Relaxed structures from a DFT study of these cases:
- an N dangling bond (backed by two Si) with O in place of the N near the interface of Si3N4 on Si(001)
- an N dangling bond (backed by two Si) near the interface of Si3N4 on Si(001)

They can include metastable forms and reference structures, such as a clean host or a free molecule. Learned potentials proposed many of the starting structures, and made any amorphous part.

A periodic cell (H17N71OSi163, charge +1, net moment 1 μB), relaxed in HSE06:
252
Lattice="11.5491 0 0 0 11.5491 0 0.5542 0.4135 28.1478" pbc="T T T"
N 6.889 3.619 0.035
Si 6.597 8.893 0.032
N 11.423 5.021 0.125
N 6.563 10.59 0.124
H 0.096 6.001 0.248
N 4.051 3.935 0.473
N 4.16 0.2 0.575
Si 9.707 0.441 0.792
Si 9.709 8.444 0.936
Si 9.921 4.588 0.974
Si 2.497 3.452 1.146
Si 5.653 3.808 1.216
Si 2.553 11.511 1.235
Si 2.829 7.714 1.348
Si 5.652 11.379 1.398
Si 5.225 7.814 1.55
Si 9.955 2.368 2.212
Si 2.133 5.653 2.355
Si 9.782 6.401 2.395
Si 5.893 5.8 2.533
Si 9.634 10.175 2.48
Si 6.003 1.9 2.555
Si 2.171 9.628 2.588
Si 2.275 1.799 2.711
Si 5.724 9.656 2.934
Si 8.036 2.155 3.724
Si 0.194 6.044 3.709
Si 0.201 2.146 3.779
Si 7.886 6.047 3.784
Si 0.099 9.873 3.764
Si 3.969 5.764 3.897
Si 4.162 1.925 4.047
Si 7.829 9.845 3.956
Si 3.846 9.735 4.224
Si 0.184 4.101 5.119
Si 7.933 4.071 5.123
Si 0.163 0.221 5.19
Si 7.899 0.268 5.228
Si 0.172 7.921 5.151
Si 4.053 3.917 5.308
Si 3.96 7.693 5.324
Si 7.859 7.884 5.252
Si 4.014 0.12 5.496
Si 9.831 4.051 6.523
Si 9.812 0.177 6.602
Si 2.068 4.024 6.566
Si 6.027 4.027 6.566
Si 2.026 7.849 6.616
Si 5.936 7.839 6.606
Si 9.814 7.857 6.559
Si 2.014 0.203 6.681
Si 6.02 0.183 6.687
Si 9.814 2.144 7.923
Si 9.814 5.945 7.941
Si 2.04 2.147 7.989
Si 5.98 2.142 7.984
Si 2.059 5.929 7.959
Si 5.97 5.927 7.963
Si 2.073 9.772 7.975
Si 5.976 9.756 7.979
Si 9.81 9.769 7.955
Si 7.911 2.148 9.32
Si 4.011 2.153 9.295
Si 7.89 5.948 9.315
Si 11.713 5.934 9.338
Si 4.011 5.958 9.286
Si 7.888 9.737 9.343
Si 4.022 9.774 9.306
Si 11.688 2.149 9.351
Si 11.719 9.745 9.352
Si 4.018 0.184 10.594
Si 7.892 0.181 10.605
Si 11.719 0.175 10.627
Si 3.999 4.069 10.678
Si 7.88 4.062 10.716
Si 11.718 4.06 10.74
Si 4.016 7.847 10.698
Si 7.873 7.819 10.741
Si 11.731 7.82 10.747
Si 5.949 0.222 11.923
Si 2.106 0.204 11.956
Si 5.914 4.087 12.042
Si 9.8 11.671 11.967
Si 2.113 4.081 12.094
Si 9.798 4.074 12.091
Si 2.123 7.83 12.122
Si 5.918 7.827 12.1
Si 9.799 7.784 12.109
Si 2.147 2.103 13.347
Si 5.881 2.126 13.31
Si 9.807 2.06 13.264
Si 2.074 9.856 13.327
Si 5.978 9.868 13.276
Si 9.796 9.76 13.353
Si 2.142 5.93 13.599
Si 5.882 5.912 13.559
Si 9.803 5.919 13.593
Si 7.852 2.024 14.528
Si 11.731 2.026 14.592
Si 4.046 10.02 14.572
Si 7.861 9.74 14.679
Si 11.71 9.778 14.712
Si 4.024 2.193 14.79
Si 7.811 5.846 14.922
Si 11.765 5.925 14.986
Si 4.026 5.92 15.115
Si 7.854 11.724 15.921
Si 4.12 8.216 15.97
Si 11.643 11.728 16.014
Si 4.016 0.28 16.123
Si 7.867 3.741 16.08
Si 11.72 3.792 16.096
Si 7.775 7.869 16.145
Si 11.842 7.981 16.242
Si 3.996 3.802 16.572
H 9.621 9.81 17.11
Si 9.69 0.681 17.278
Si 9.8 3.152 17.283
Si 9.747 8.32 17.302
Si 2.36 8.682 17.396
Si 6.032 11.704 17.392
Si 1.993 11.789 17.401
Si 5.904 8.53 17.463
Si 6.172 3.211 17.651
Si 1.809 3.306 17.736
N 6.085 10.132 18.167
N 2.111 10.248 18.251
N 1.628 1.64 18.476
N 6.28 1.551 18.46
N 2.77 7.433 18.542
N 5.646 7.375 18.733
H 6.377 6.676 18.811
N 9.81 3.988 18.87
N 6.651 4.33 18.943
N 1.339 4.518 18.942
H 11.588 7.194 18.881
H 6.808 10.094 18.893
N 4.019 5.095 19.434
Si 4.174 6.829 19.408
N 11.142 9.89 19.429
Si 9.942 11.155 19.394
Si 1.357 7.334 19.534
Si 9.832 8.72 19.61
Si 8.23 4.064 19.669
Si 11.334 4.239 19.761
Si 1.253 10.15 19.788
Si 0.793 1.366 20.049
N 8.765 10.08 20.113
N 10.683 0.871 20.213
Si 6.419 1.696 20.223
Si 5.372 4.3 20.19
Si 2.472 4.892 20.264
H 10.064 1.647 20.417
N 1.639 8.731 20.543
N 7.828 2.627 20.616
N 5.108 2.707 20.706
N 0.514 2.922 20.664
N 1.745 6.332 20.812
N 1.605 11.536 20.802
H 4.008 10.247 20.888
N 9.309 7.769 20.979
H 6.141 8.671 21.049
N 8.399 5.053 21.077
N 4.156 7.166 21.18
N 10.953 5.061 21.266
N 6 0.572 21.512
Si 2.581 7.721 21.525
H 6.519 5.793 21.6
Si 8.365 9.226 21.593
N 5.783 5.103 21.664
Si 9.601 6.156 21.672
N 6.64 9.238 21.73
N 3.091 4.375 21.814
N 4.001 10.406 21.895
Si 11.251 3.486 22.048
Si 8.309 3.597 21.99
Si 4.888 1.796 22.163
Si 4.283 5.698 22.208
Si 2.66 11.479 22.231
Si 5.714 10.582 22.294
N 3.173 1.58 22.366
N 9.786 2.773 22.38
H 11.614 8.729 22.453
Si 2.502 3.109 22.839
H 11.019 11.601 22.817
N 11.321 7.957 23.038
N 2.418 8.078 23.111
N 0.819 3.052 23.229
N 8.986 9.552 23.22
N 9.28 6.435 23.399
N 8.004 3.821 23.702
N 5.441 2.024 23.825
Si 9.831 8.094 23.81
N 2.095 10.846 23.802
N 10.889 11.551 23.825
N 8.227 0.95 23.878
Si 9.107 2.422 23.905
N 4.218 5.937 23.916
Si 1.115 7.428 23.933
N 6.068 10.818 24.006
N 1.365 5.787 24.111
H 4.434 7.93 24.232
Si 9.232 11.083 24.185
Si 2.671 9.255 24.307
N 3.08 3.519 24.381
Si 6.592 0.876 24.453
H 0.603 5.279 24.543
Si 8.393 5.347 24.456
N 4.303 8.827 24.687
Si 2.831 5.193 24.753
Si 0.802 11.548 24.775
Si 11.98 2.755 24.855
N 7.031 6.298 24.87
Si 5.488 5.626 25.014
N 10.268 2.554 25.081
Si 4.463 2.782 25.072
N 1.412 8.44 25.317
Si 5.565 9.766 25.284
N 1.286 1.492 25.546
N 10.111 8.398 25.533
N 5.235 4.129 25.793
N 11.945 4.088 25.93
N 8.807 10.819 25.856
N 9.127 4.964 26.001
N 11.897 10.715 26.145
N 6.576 0.991 26.199
Si 10.293 3.77 26.25
Si 11.667 9.039 26.245
N 3.925 1.718 26.322
N 6.989 8.819 26.279
Si 6.76 7.071 26.411
Si 8.833 9.203 26.352
N 2.821 5.328 26.497
N 4.755 10.562 26.524
N 5.198 6.507 26.573
Si 2.307 1.712 26.946
Si 5.037 0.615 26.999
H 4.04 10.018 26.983
Si 8 11.909 27.035
Si 4.447 5.049 27.072
Si 1.427 4.57 27.176
H 10.168 3.308 27.639
O 7.763 6.598 27.584
Si 8.587 5.186 27.655
Si 11.998 11.062 27.822
N 9.024 1.309 27.912
N 2.071 3.177 27.95
N 8.856 8.958 28.045
N 11.605 9.24 28.015
N 2.03 11.883 28.008
H 7.785 3.07 28.091
H 2.997 8.307 28.068
